Relaxed structures from a DFT study of one Zr atom on free-standing monolayer 1H-NbS2 with one S vacancy in the upper face

They can include metastable forms and reference structures, such as a clean host or a free molecule. Learned potentials proposed many of the starting structures, and made any amorphous part.

A slab (Nb16S31Zr, net moment 2 μB), relaxed in rev-vdW-DF2:
48
Lattice="13.3287 0 0 -6.6643 11.543 0 0 0 17" pbc="T T F"
S 13.273 0.016 6.561
S 1.665 2.929 6.666
S 8.289 2.894 6.738
S 11.622 2.915 6.659
S -0.022 5.789 6.742
S 1.626 8.642 6.743
S 4.946 8.612 6.666
S 8.343 8.63 6.715
S -3.316 11.522 6.714
S 3.274 11.539 6.659
S 4.968 2.897 6.786
S 3.327 5.759 6.805
S 6.626 5.769 6.785
S 9.974 5.771 6.766
S -1.704 8.661 6.752
S -0.024 11.538 6.766
Nb 1.599 0.929 8.103
Nb 11.611 0.977 8.133
Nb 6.646 9.669 8.102
Nb -0.03 3.808 8.245
Nb 3.337 9.64 8.244
Nb 4.991 0.965 8.318
Nb 8.331 0.985 8.299
Nb 3.27 3.802 8.342
Nb 6.677 3.825 8.349
Nb 9.965 3.814 8.3
Nb 1.62 6.741 8.333
Nb 8.31 6.713 8.319
Nb -1.676 6.752 8.32
Nb 4.993 6.785 8.341
Nb -3.361 9.62 8.319
Nb -0.036 9.594 8.319
S 10.075 0.008 9.802
S 1.536 2.734 9.831
S 11.68 2.791 9.803
S 5.05 8.821 9.829
S 6.672 0.005 9.863
S 3.287 0.067 9.897
S 4.967 2.888 9.893
S 8.33 2.87 9.899
S -0.028 5.718 9.866
S 9.981 5.738 9.865
S 3.318 5.764 9.887
S 6.633 5.774 9.894
S 8.236 8.64 9.896
S -1.725 8.674 9.901
S 1.685 8.684 9.864
Zr -5.643 10.939 10.439

A slab (Nb16S31Zr, net moment 2 μB), relaxed in rev-vdW-DF2:
48
Lattice="13.3287 0 0 -6.6643 11.543 0 0 0 17" pbc="T T F"
S 3.398 0.003 6.39
S 1.684 2.931 6.352
S 5.029 2.876 6.424
S 6.688 5.75 6.424
S -0.031 5.756 6.44
S 3.344 5.765 6.409
S 4.968 8.618 6.352
S 8.361 8.599 6.39
S 1.664 8.691 6.44
S 6.701 0.031 6.537
S 9.965 0.065 6.524
S 11.59 2.88 6.524
S 9.989 5.724 6.537
S -1.652 8.65 6.467
S 8.355 2.872 6.575
S 0.001 0 6.986
Nb 1.864 1.101 7.924
Nb 6.643 9.378 7.923
Nb 4.994 1.002 8.041
Nb 3.342 3.85 7.965
Nb 0.039 3.853 7.999
Nb 6.606 3.882 8.003
Nb -1.666 6.729 8.043
Nb 1.677 6.728 7.961
Nb 5 6.724 7.964
Nb 8.294 6.717 8.041
Nb -3.351 9.63 7.984
Nb 0.005 9.621 8.043
Nb 3.347 9.582 7.999
Nb 11.517 1.046 8.115
Nb 8.314 0.958 8.156
Nb 9.992 3.864 8.156
S 3.336 5.769 9.519
S 1.698 2.892 9.564
S 4.954 2.916 9.581
S 0.043 5.79 9.56
S 6.616 5.795 9.581
S 1.672 8.611 9.561
S 5.009 8.627 9.564
S -5.019 8.698 9.566
S -1.689 8.671 9.585
S -3.377 11.541 9.567
S -1.458 2.986 9.71
S 8.112 3.012 9.708
S -3.343 5.816 9.65
S 3.35 11.312 9.71
S -0.044 11.53 9.65
Zr 9.966 1.941 10.648

A slab (Nb16S31Zr, net moment 2 μB), relaxed in rev-vdW-DF2:
48
Lattice="13.3287 0 0 -6.6643 11.543 0 0 0 17" pbc="T T F"
S 6.663 5.739 6.744
S 6.674 0.009 6.815
S 4.969 2.854 6.817
S 8.355 2.865 6.831
S 3.32 5.747 6.796
S 9.995 5.75 6.828
S -4.958 8.652 6.766
S -1.694 8.651 6.831
S 1.692 8.668 6.828
S 4.968 8.666 6.75
Zr -0.132 0.892 6.851
S -0.017 5.708 6.855
S 3.086 0.018 6.972
S 10.297 0.059 6.977
S 1.568 2.767 6.96
S -1.647 2.853 7.01
Nb 6.657 3.872 8.34
Nb 5.036 6.672 8.332
Nb 6.671 9.272 8.331
Nb 4.968 0.949 8.374
Nb 8.352 0.964 8.385
Nb 3.318 3.876 8.394
Nb -1.678 6.712 8.405
Nb 1.665 6.704 8.376
Nb 8.285 6.671 8.355
Nb -3.316 9.589 8.433
Nb -0.013 9.617 8.371
Nb 3.333 9.596 8.413
Nb 9.935 3.906 8.456
Nb -0.004 3.954 8.561
Nb 1.94 1.176 8.919
Nb 11.332 1.235 8.984
S 6.628 11.45 9.267
S 6.662 0.015 9.913
S 5.005 2.874 9.911
S 3.364 5.798 9.923
S 1.651 8.641 9.933
S 8.28 2.868 9.952
S 6.643 5.739 9.952
S 9.947 5.826 9.974
S 0.007 5.879 10.023
S -1.641 8.643 9.961
S 4.973 8.579 9.956
S 8.341 8.583 9.972
S 1.703 3.112 10.216
S -3.185 11.403 10.151
S 3.157 11.383 10.158
S -1.698 3.167 10.256

A slab (Nb16S31Zr, net moment 2 μB), relaxed in rev-vdW-DF2:
48
Lattice="13.3287 0 0 -6.6643 11.543 0 0 0 17" pbc="T T F"
Zr -0.009 1.767 6.383
S 9.994 -0.001 7.304
S 1.818 2.999 7.264
S 11.502 3.003 7.273
S -0.003 5.81 7.331
S -3.332 11.54 7.302
S 6.665 0.027 7.384
S 5.033 2.904 7.415
S 8.291 2.908 7.413
S 3.384 5.803 7.417
S 6.665 5.779 7.407
S 9.942 5.804 7.416
S 5.009 8.604 7.401
S 8.323 8.603 7.404
S -1.691 8.66 7.385
S 1.685 8.664 7.392
S 6.666 11.335 7.629
Nb 1.76 1.038 8.872
Nb 4.956 0.964 8.935
Nb 8.363 0.969 8.935
Nb 11.569 1.039 8.873
Nb -0.001 3.896 8.859
Nb -1.675 6.71 8.945
Nb 1.669 6.704 8.945
Nb -0.015 9.622 8.93
Nb -3.369 9.651 8.939
Nb 3.376 9.65 8.935
Nb 3.365 3.875 8.974
Nb 6.662 3.91 8.999
Nb 9.95 3.882 8.976
Nb 5.053 6.713 9.016
Nb 8.27 6.711 9.017
Nb 6.668 9.43 9.021
S -1.635 2.863 10.449
S 3.268 0.019 10.494
S 6.664 0.023 10.479
S 10.057 0.018 10.489
S 1.628 2.861 10.452
S 4.989 2.866 10.524
S 8.332 2.869 10.526
S -0.003 5.737 10.482
S -3.324 5.78 10.542
S 3.321 5.776 10.539
S -1.677 8.667 10.492
S 1.674 8.671 10.479
S 6.663 5.757 10.617
S -4.967 8.672 10.579
S 4.967 8.669 10.575

A slab (Nb16S31Zr, net moment 2 μB), relaxed in rev-vdW-DF2:
48
Lattice="13.3287 0 0 -6.6643 11.543 0 0 0 17" pbc="T T F"
S -1.703 3.155 6.748
S 1.697 3.126 6.77
S -3.185 11.397 6.844
S 3.157 11.388 6.838
S 6.647 5.74 7.043
S 9.947 5.82 7.031
S 0 5.88 6.971
S -1.646 8.642 7.039
S 4.973 8.58 7.037
S 8.342 8.581 7.028
S 6.659 0.015 7.084
S 5.01 2.873 7.077
S 8.284 2.87 7.051
S 3.363 5.806 7.064
S 1.644 8.643 7.059
S 6.639 11.448 7.726
Nb 11.34 1.22 8.024
Nb 1.946 1.19 8.06
Nb -0.008 3.955 8.433
Nb 4.962 0.951 8.62
Nb 8.351 0.961 8.612
Nb 3.329 3.883 8.589
Nb 9.946 3.901 8.551
Nb -1.679 6.71 8.596
Nb 1.661 6.707 8.615
Nb 8.284 6.669 8.645
Nb -3.321 9.59 8.569
Nb -0.017 9.617 8.625
Nb 3.327 9.594 8.577
Nb 6.656 3.873 8.655
Nb 5.034 6.672 8.661
Nb 6.668 9.272 8.666
S 3.066 0.026 10.022
S 10.281 0.049 10.019
S -1.635 2.832 9.994
S 1.578 2.785 10.022
Zr -0.079 0.889 10.144
S -0.015 5.709 10.141
S 6.667 0.009 10.18
S 4.966 2.856 10.175
S 8.352 2.863 10.167
S 3.318 5.748 10.192
S 9.995 5.747 10.174
S -4.964 8.652 10.233
S -1.697 8.653 10.168
S 1.687 8.668 10.167
S 4.961 8.667 10.242
S 6.66 5.739 10.253

A slab (Nb16S31Zr, net moment 2 μB), relaxed in rev-vdW-DF2:
48
Lattice="13.3287 0 0 -6.6643 11.543 0 0 0 17" pbc="T T F"
S -1.662 3.24 6.634
S 8.284 3.297 6.596
S -0.189 11.335 6.809
S 1.631 2.893 6.973
S 4.932 2.906 6.96
S 6.632 5.91 7.006
S -3.327 5.98 6.975
S -6.338 11.326 6.98
S -3.236 11.536 6.983
S 3.308 5.773 7.104
S 0.06 5.853 7.05
S -4.992 8.693 7.126
S -1.64 8.658 7.081
S 1.77 8.674 7.182
S 5.017 8.653 7.167
S 3.158 11.488 7.421
Zr 11.898 1.155 7.844
Nb 7.891 1.355 7.819
Nb 10 3.981 8.334
Nb 1.881 0.993 8.52
Nb -0.023 3.9 8.523
Nb 6.594 3.931 8.457
Nb 5.007 1.005 8.561
Nb 3.328 3.783 8.613
Nb 8.312 6.749 8.622
Nb -1.636 6.751 8.628
Nb 0.022 9.598 8.639
Nb 1.667 6.7 8.7
Nb 5.006 6.702 8.671
Nb -3.282 9.639 8.653
Nb 6.683 9.527 8.763
Nb 3.447 9.465 8.882
Nb 9.706 0.927 9.754
S 11.5 2.753 9.914
S 8.324 2.914 9.869
S 7.064 0.129 9.952
S 5.102 11.135 9.998
S 1.568 2.801 10.123
S 5.032 2.901 10.117
S 9.999 5.699 10.097
S 3.395 0.032 10.194
S -0.025 5.702 10.196
S 3.311 5.682 10.21
S 6.707 5.702 10.163
S -1.626 8.672 10.218
S -4.956 8.663 10.253
S 1.679 8.659 10.299
S 5.073 8.369 10.404

A slab (Nb16S31Zr, net moment 2 μB), relaxed in rev-vdW-DF2:
48
Lattice="13.3287 0 0 -6.6643 11.543 0 0 0 17" pbc="T T F"
S -1.618 3.405 6.117
S 8.304 3.298 6.199
S -0.183 11.331 6.414
S 3.425 0.005 6.599
S 1.681 2.905 6.585
S 4.968 2.928 6.554
S 6.625 5.93 6.618
S -3.315 5.997 6.562
S 3.363 5.822 6.745
S 0.11 5.893 6.671
S -4.939 8.653 6.689
S -1.613 8.653 6.699
S 1.796 8.69 6.909
S 4.968 8.747 6.908
S -6.382 11.32 6.919
Zr 11.824 1.313 7.217
S 3.176 11.43 7.17
Nb 7.918 1.334 7.396
Nb 10.032 4.025 7.909
Nb 0.009 3.915 8.111
Nb 6.607 3.966 8.072
Nb 1.938 1.039 8.183
Nb 5.027 1.03 8.153
Nb 3.374 3.813 8.232
Nb -1.62 6.716 8.236
Nb 8.339 6.737 8.242
Nb 5.059 6.724 8.331
Nb -3.254 9.636 8.264
Nb 0.004 9.608 8.287
Nb 1.713 6.681 8.358
Nb 6.832 9.372 8.372
Nb 3.39 9.531 8.734
Nb 9.773 0.964 9.431
S 11.637 2.558 9.405
S 8.369 2.925 9.43
S 7.02 0.156 9.52
S 1.617 2.861 9.748
S 5.073 2.908 9.734
S 10.033 5.657 9.711
S 3.452 0.043 9.811
S -0.015 5.682 9.817
S 6.731 5.698 9.806
S -1.621 8.649 9.837
S 3.381 5.696 9.861
S -4.844 8.604 9.917
S 5.221 8.52 10.038
S 1.563 8.559 9.993
S 3.534 10.809 10.883

A slab (Nb16S31Zr, net moment 2 μB), relaxed in rev-vdW-DF2:
48
Lattice="13.3287 0 0 -6.6643 11.543 0 0 0 17" pbc="T T F"
S -1.619 3.492 6.089
S 8.317 3.02 6.316
S -0.165 11.422 6.457
S 1.494 2.597 6.623
S 4.961 2.887 6.607
S -3.356 6.005 6.558
S 0.127 6.025 6.592
S 3.396 5.818 6.701
S 6.667 5.811 6.691
S -1.716 8.727 6.696
S -3.499 11.503 6.798
S 8.271 8.746 6.855
S 1.831 8.813 6.872
S 5.064 8.757 6.996
S 10.244 0.003 7.124
Zr 12.355 1.455 7.125
Nb 8.126 1.086 7.685
Nb 10.025 3.977 7.874
Nb 0.138 4.105 8.046
Nb 6.726 3.809 8.129
Nb 4.973 0.974 8.153
Nb 3.29 3.815 8.178
Nb -1.649 6.803 8.206
Nb -0.037 9.615 8.249
Nb 5.048 6.665 8.336
Nb 8.359 6.679 8.276
Nb 1.753 6.764 8.291
Nb -3.325 9.62 8.386
Nb 1.808 1.005 8.554
Nb 6.775 9.382 8.637
Nb 3.421 9.559 8.7
S 12.984 0.11 9.242
S -1.566 2.917 9.27
Nb 10.407 0.937 9.421
S 6.784 0.103 9.588
S 8.591 2.677 9.557
S 5.04 2.882 9.693
S 10.072 5.632 9.687
S 1.657 3.017 9.844
S 6.744 5.601 9.808
S 3.365 5.672 9.817
S 0.026 5.807 9.774
S -1.612 8.639 9.865
S 1.549 8.609 9.941
S 3.47 0.013 9.956
S -4.869 8.486 10.043
S 5.098 8.421 10.115
S 3.392 10.819 10.911

A slab (Nb16S31Zr, net moment 2 μB), relaxed in rev-vdW-DF2:
48
Lattice="13.3287 0 0 -6.6643 11.543 0 0 0 17" pbc="T T F"
S 1.819 2.988 5.938
S -4.855 8.56 5.882
S 3.485 0.033 5.995
S -0.003 5.84 5.983
S 4.837 8.612 5.97
S 5.102 2.953 6.148
S 10.028 5.707 6.108
S 3.396 5.822 6.101
S -1.609 8.658 6.067
S 1.634 8.677 6.089
S 6.756 0.052 6.217
S 8.366 2.839 6.237
S 6.666 5.763 6.151
S 10.197 0.092 6.631
S 0.048 0.077 6.658
Nb 6.686 9.337 7.231
Nb 1.974 1.134 7.511
Nb 0.278 4.026 7.508
Nb -1.664 6.733 7.641
Nb 1.678 6.707 7.649
Nb 8.342 6.74 7.647
Nb -3.299 9.62 7.561
Nb 5.037 1.042 7.697
Nb 3.4 3.943 7.665
Nb 9.813 3.932 7.749
Nb 5.014 6.779 7.689
Nb 3.14 9.531 7.726
Nb -0.022 9.615 7.711
Nb 6.682 3.893 7.789
Nb 8.279 0.927 7.922
S -1.548 2.691 8.302
Zr 11.831 0.125 8.75
S -5.05 8.77 9.062
S 1.699 2.884 9.176
S 0 5.727 9.204
S -1.728 8.651 9.205
S 5.117 8.987 9.154
S -3.386 11.527 9.172
S 4.973 2.936 9.29
S -3.326 5.821 9.279
S 3.357 5.835 9.251
S 6.668 5.901 9.269
S 1.586 8.561 9.293
S -0.139 11.518 9.335
S 8.242 2.975 9.481
S 2.833 11.349 9.81
Nb 10.406 1.989 10.155
S 12.311 1.039 11.118

A slab (Nb16S31Zr, net moment 2 μB), relaxed in rev-vdW-DF2:
48
Lattice="13.3287 0 0 -6.6643 11.543 0 0 0 17" pbc="T T F"
S 1.006 3.196 6.087
S 11.405 2.913 6.883
S 4.933 8.534 7.044
S 3.115 11.516 6.956
S 0.015 5.894 7.061
S 1.618 8.617 7.138
S 8.141 2.903 7.2
S 9.887 5.791 7.181
S -4.885 8.602 7.156
S -1.652 8.613 7.229
S 6.501 0.007 7.315
S 6.638 5.742 7.311
S 4.693 2.766 7.443
S 3.351 5.621 7.415
Nb 2.274 2.069 7.581
S -3.36 11.443 7.728
S 0.265 0.252 7.755
Nb -0.107 3.799 8.3
Nb 11.399 0.978 8.363
Nb 6.621 9.483 8.438
Nb 3.323 9.616 8.613
Nb 8.265 0.959 8.727
Nb 9.915 3.838 8.665
Nb -1.697 6.639 8.709
Nb 5.013 6.739 8.848
Nb 1.666 6.762 8.757
Nb 8.329 6.785 8.824
Nb 0.047 9.572 8.792
Nb 6.598 3.826 8.877
Nb -3.182 9.374 8.954
Nb 5.087 0.873 9.128
Nb 3.547 3.956 9.315
Zr 1.747 0.124 9.868
S 1.536 2.676 9.871
S 11.712 2.774 10.008
S 10.102 0.005 10.147
S 0.041 5.545 10.131
S 5.042 8.822 10.197
S 8.365 2.862 10.308
S 10.001 5.693 10.303
S 1.749 8.668 10.302
S 6.684 5.812 10.397
S -1.513 8.418 10.403
S -5.172 8.959 10.373
S 0.208 11.445 10.443
S 3.299 5.972 10.544
S 5.126 2.828 10.685
S -2.836 11.197 10.913

A slab (Nb16S31Zr, net moment 2 μB), relaxed in rev-vdW-DF2:
48
Lattice="13.3287 0 0 -6.6643 11.543 0 0 0 17" pbc="T T F"
S 0.927 3.077 6.113
S 11.427 2.769 6.953
S -0.038 5.912 7.004
S 9.899 5.771 7.137
S 3.201 11.437 7.072
S 8.229 2.864 7.191
S 4.973 8.532 7.182
S 1.631 8.622 7.159
S -1.743 8.716 7.187
S 6.543 0.024 7.284
S 6.642 5.696 7.261
S -4.995 8.712 7.253
S 3.286 5.386 7.474
S 3.056 0.187 7.595
Nb 2.608 2.599 7.567
S 5.008 2.831 7.565
Nb -0.11 3.846 8.263
Nb 11.361 0.94 8.609
Nb -1.741 6.713 8.642
Nb 9.953 3.8 8.663
Nb 1.65 6.733 8.709
Nb 3.305 9.541 8.728
Nb 8.323 0.953 8.753
Nb 5.038 6.675 8.843
Nb 8.273 6.709 8.767
Nb 6.591 9.342 8.813
Nb -0.044 9.591 8.763
Nb 6.789 3.838 8.925
Nb -3.281 9.579 8.893
Nb 5.133 0.841 9.088
Nb 3.86 4.019 9.599
Zr 1.891 0.65 9.785
S 1.643 3.08 9.827
S -1.576 2.864 10.082
S -0.038 5.641 10.088
S 6.329 11.413 10.061
S 10.018 5.719 10.253
S -1.619 8.502 10.328
S 1.638 8.615 10.294
S 3.301 11.495 10.299
S 8.487 2.838 10.377
S 6.708 5.776 10.446
S 4.95 8.575 10.395
S 8.334 8.636 10.414
S 0.187 11.416 10.436
S 3.236 6.035 10.582
S 5.367 2.702 10.797
S -2.906 11.245 10.887

A slab (Nb16S31Zr, net moment 2 μB), relaxed in rev-vdW-DF2:
48
Lattice="13.3287 0 0 -6.6643 11.543 0 0 0 17" pbc="T T F"
S 3.511 0.505 6.299
S 0.343 1.726 6.531
S 11.264 3.094 6.567
Nb 2.646 2.722 6.806
S 8.238 2.94 6.842
S -0.054 5.877 6.786
S -0.002 11.45 6.849
S 3.306 11.464 6.757
S 5.09 3.031 6.92
S 1.682 8.631 6.919
S 3.266 5.538 7.019
S -3.433 5.959 6.978
S 6.702 5.889 7.054
S 5.165 8.694 7.185
S -1.868 8.81 7.307
S -4.926 9.146 7.484
Nb -0.215 3.804 8.029
Zr 1.829 0.236 8.127
Nb 11.591 1.093 8.098
Nb 5.088 1.008 8.334
Nb 8.337 0.997 8.35
Nb 9.922 3.893 8.386
Nb 6.705 3.864 8.544
Nb -1.68 6.679 8.537
Nb 1.639 6.7 8.475
Nb 0.066 9.583 8.533
Nb 3.317 9.603 8.499
Nb 5.013 6.667 8.651
Nb 8.313 6.805 8.677
Nb 3.72 3.933 8.916
S 1.681 2.643 9.129
Nb 6.576 9.321 9.133
Nb -3.251 9.176 9.412
S 13.158 0.023 9.7
S 11.664 2.861 9.768
S 10.05 0.086 9.86
S 0.028 5.5 9.88
S -3.178 11.488 9.934
S 8.402 2.83 10.009
S 0.065 11.541 9.964
S 10.019 5.689 10.096
S 1.704 8.622 10.069
S 5.226 2.697 10.213
S 6.683 5.695 10.178
S 3.202 5.823 10.236
S -1.307 8.402 10.403
S 4.755 8.503 10.351
S 8.212 8.402 10.701

A slab (Nb16S31Zr, net moment 2 μB), relaxed in rev-vdW-DF2:
48
Lattice="13.3287 0 0 -6.6643 11.543 0 0 0 17" pbc="T T F"
S 4.778 8.49 6.741
S -1.619 3.091 6.849
S -4.762 8.597 6.844
S 3.127 11.462 6.789
S 1.732 2.924 7.035
S 3.316 5.7 7.041
S 0.002 5.8 7.05
S 1.577 8.612 6.977
S 3.426 0.015 7.052
S 6.636 0.015 7.071
S 5.042 2.887 7.051
S 8.342 2.901 7.081
S 6.713 5.741 7.06
S 9.991 5.767 7.09
S -1.631 8.657 7.062
S 0.104 0.021 7.732
Nb 6.601 9.201 8.01
Nb 11.346 1.1 8.083
Nb 3.248 9.566 8.439
Nb 8.314 0.946 8.6
Nb 10.024 3.832 8.622
Nb 0.032 3.868 8.566
Nb -1.664 6.749 8.632
Nb 1.694 6.742 8.601
Nb 4.982 6.667 8.552
Nb 8.327 6.765 8.624
Nb -3.295 9.62 8.597
Nb 0.034 9.634 8.623
Nb 5.051 1.022 8.67
Nb 1.979 1.123 8.679
Nb 3.416 3.83 8.651
Nb 6.657 3.83 8.662
S 11.773 2.671 10.028
S 5.029 8.703 9.991
S 8.134 8.898 10.027
S 3.487 11.521 10.037
S 1.736 8.68 10.148
Zr 5.963 10.999 10.149
S 6.708 0.003 10.206
S 1.647 2.917 10.236
S 8.382 2.877 10.184
S 0.019 5.748 10.163
S 3.356 5.78 10.172
S 6.678 5.803 10.17
S 9.994 5.772 10.188
S -1.67 8.678 10.187
S 5.037 2.9 10.259
S -3.302 11.517 10.258

A slab (Nb16S31Zr, net moment 2 μB), relaxed in rev-vdW-DF2:
48
Lattice="13.3287 0 0 -6.6643 11.543 0 0 0 17" pbc="T T F"
S 6.663 11.505 6.558
S -1.673 2.926 6.718
S 1.67 2.921 6.719
S 6.658 5.753 6.747
S -1.648 8.635 6.74
S 1.649 8.636 6.745
S 4.983 8.629 6.663
S 8.344 8.63 6.666
S -3.285 11.535 6.671
S 3.278 11.532 6.668
S 6.664 0.01 6.802
S 4.996 2.877 6.788
S 8.314 2.874 6.783
S 0.001 5.75 6.757
S 3.332 5.766 6.769
S 9.995 5.769 6.765
Nb 1.614 0.93 8.107
Nb 11.709 0.932 8.1
Nb 6.666 9.589 8.145
Nb -3.352 9.62 8.246
Nb 3.365 9.616 8.247
Nb 4.956 0.948 8.338
Nb 8.386 0.95 8.338
Nb 0.004 3.827 8.325
Nb 3.337 3.854 8.328
Nb 9.975 3.852 8.317
Nb -1.648 6.717 8.32
Nb 1.646 6.709 8.323
Nb 5.02 6.746 8.31
Nb 8.299 6.739 8.303
Nb 0.001 9.588 8.329
Nb 6.661 3.881 8.351
S 5.058 8.739 9.814
S 8.269 8.738 9.807
S -3.507 11.519 9.824
S 3.508 11.519 9.826
S 6.665 -0.001 9.883
S 1.714 2.817 9.905
S 11.603 2.824 9.891
S 4.994 2.873 9.895
S 8.325 2.873 9.893
S -0.003 5.725 9.903
S 3.353 5.79 9.877
S 6.661 5.794 9.899
S 9.972 5.788 9.866
S -1.711 8.667 9.865
S 1.711 8.671 9.864
Zr -0.015 1.204 10.442

A slab (Nb16S31Zr, net moment 2 μB), relaxed in rev-vdW-DF2:
48
Lattice="13.3287 0 0 -6.6643 11.543 0 0 0 17" pbc="T T F"
S -4.903 8.63 5.743
S 3.371 0.025 5.82
S 1.706 2.934 5.82
S 8.305 2.889 5.841
S -3.302 5.829 5.806
S 0.025 5.812 5.84
S 3.374 5.802 5.845
S 4.946 8.649 5.772
S 1.675 8.655 5.843
S 6.66 0.05 5.861
S 5.043 2.932 5.855
S 6.688 5.782 5.857
S -1.627 8.683 5.859
S 10.079 0.074 6.055
Nb 6.716 9.357 7.209
Nb 9.802 3.999 7.334
Nb 8.289 0.912 7.429
Nb 5.01 1.046 7.43
Nb 1.926 1.09 7.413
Nb 3.387 3.891 7.426
Nb 0.217 4.024 7.439
Nb -1.667 6.731 7.419
Nb 1.738 6.745 7.422
Nb 5.036 6.716 7.428
Nb 8.326 6.751 7.419
Nb -3.327 9.636 7.393
Nb 3.256 9.647 7.38
Nb 0.019 9.653 7.422
Nb 6.643 3.907 7.458
S 13.075 0.128 7.636
S 11.658 2.587 7.701
S 3.343 0.013 9.014
S 6.639 0.028 9.009
S 1.735 2.938 9.024
S 5.017 2.928 9.02
S -3.317 5.777 9.01
S 0.026 5.812 9.021
S 3.375 5.803 9.008
S 6.7 5.818 9.021
S -5.018 8.722 8.965
S -1.657 8.685 8.96
S 1.681 8.663 8.997
S 5.025 8.665 8.98
S 8.309 2.926 9.07
S 3.064 11.408 9.284
Nb 10.515 2.06 9.651
Zr 5.45 11.025 9.752
S 12.142 1.466 11.257

A slab (Nb16S31Zr, net moment 2 μB), relaxed in rev-vdW-DF2:
48
Lattice="13.3287 0 0 -6.6643 11.543 0 0 0 17" pbc="T T F"
S 1.781 2.745 5.928
S 9.957 5.791 6.032
S 0.053 5.889 5.952
S 8.297 2.651 6.138
S 5.057 2.818 6.062
S 6.673 5.726 6.123
S 3.416 5.764 6.1
S -1.686 8.626 6.12
S 8.27 8.617 6.149
S -3.325 11.423 6.062
S 1.755 8.695 6.214
S 0.031 11.454 6.182
S 4.984 8.716 6.282
S 10.222 0.046 6.751
S 11.742 2.658 7.292
Nb 0.319 4.035 7.374
Nb 9.757 3.97 7.529
Nb 1.886 0.986 7.64
Nb 3.401 3.785 7.599
Nb -1.674 6.719 7.633
Nb 4.954 0.914 7.656
Nb 6.65 3.79 7.658
Nb 1.744 6.704 7.654
Nb 5.057 6.668 7.723
Nb 8.295 6.687 7.707
Nb -3.369 9.541 7.701
Nb -0.031 9.505 7.732
Nb 8.192 0.808 7.872
Nb 6.693 9.326 7.861
Nb 3.286 9.513 7.972
S -6.551 11.469 8.932
Zr 11.246 0.978 9.065
S 4.996 2.825 9.22
S 1.661 2.882 9.154
S 0.063 5.738 9.232
S 3.365 5.674 9.215
S 8.371 2.81 9.287
S 6.687 5.659 9.27
S 10.012 5.717 9.336
S -1.708 8.543 9.262
S 1.569 8.466 9.346
S -0.179 11.442 9.322
S -3.335 11.496 9.265
S 4.998 8.522 9.437
S 8.371 8.518 9.369
Nb -1.59 4.045 9.475
S 2.783 11.152 9.843
S 11.622 2.366 11.072

A slab (Nb16S31Zr, net moment 2 μB), relaxed in rev-vdW-DF2:
48
Lattice="13.3287 0 0 -6.6643 11.543 0 0 0 17" pbc="T T F"
S 11.376 2.965 6.596
S -0.006 5.756 6.697
S 3.304 11.504 6.74
S 8.243 2.883 6.831
S 9.93 5.836 6.785
S 1.65 8.614 6.782
S 4.993 8.578 6.798
S -1.716 8.706 6.805
S 6.601 0.029 6.902
S 6.657 5.732 6.88
S -5.027 8.787 6.88
S 0.428 1.547 7.006
S 3.241 5.353 7.042
S 3.299 0.198 7.085
S 5.026 2.866 7.13
Nb 2.614 2.668 7.24
Nb -0.196 3.82 8.117
Nb 11.573 0.986 8.223
Nb 9.954 3.86 8.321
Nb -1.696 6.737 8.302
Nb 3.33 9.565 8.338
Nb 8.345 0.975 8.378
Nb 1.64 6.719 8.355
Nb 5.02 6.697 8.435
Nb 8.273 6.761 8.383
Nb -0.011 9.58 8.375
Nb 6.765 3.863 8.543
Nb 6.57 9.42 8.475
Nb -3.276 9.609 8.478
Nb 5.11 0.883 8.667
Zr 1.716 0.658 9.155
Nb 3.891 4.025 9.177
S 1.704 3.06 9.573
S 11.643 2.866 9.823
S -0.036 5.667 9.818
S -3.323 5.79 9.895
S 1.657 8.633 9.911
S 3.359 11.516 9.866
S 8.468 2.845 9.993
S 6.71 5.819 10.036
S -1.629 8.557 9.952
S 4.943 8.572 10.013
S -4.985 8.685 10.022
S 0.182 11.433 10.026
S 6.311 11.37 10.014
S 3.24 6.032 10.188
S 5.376 2.716 10.404
S -3.028 11.359 10.366
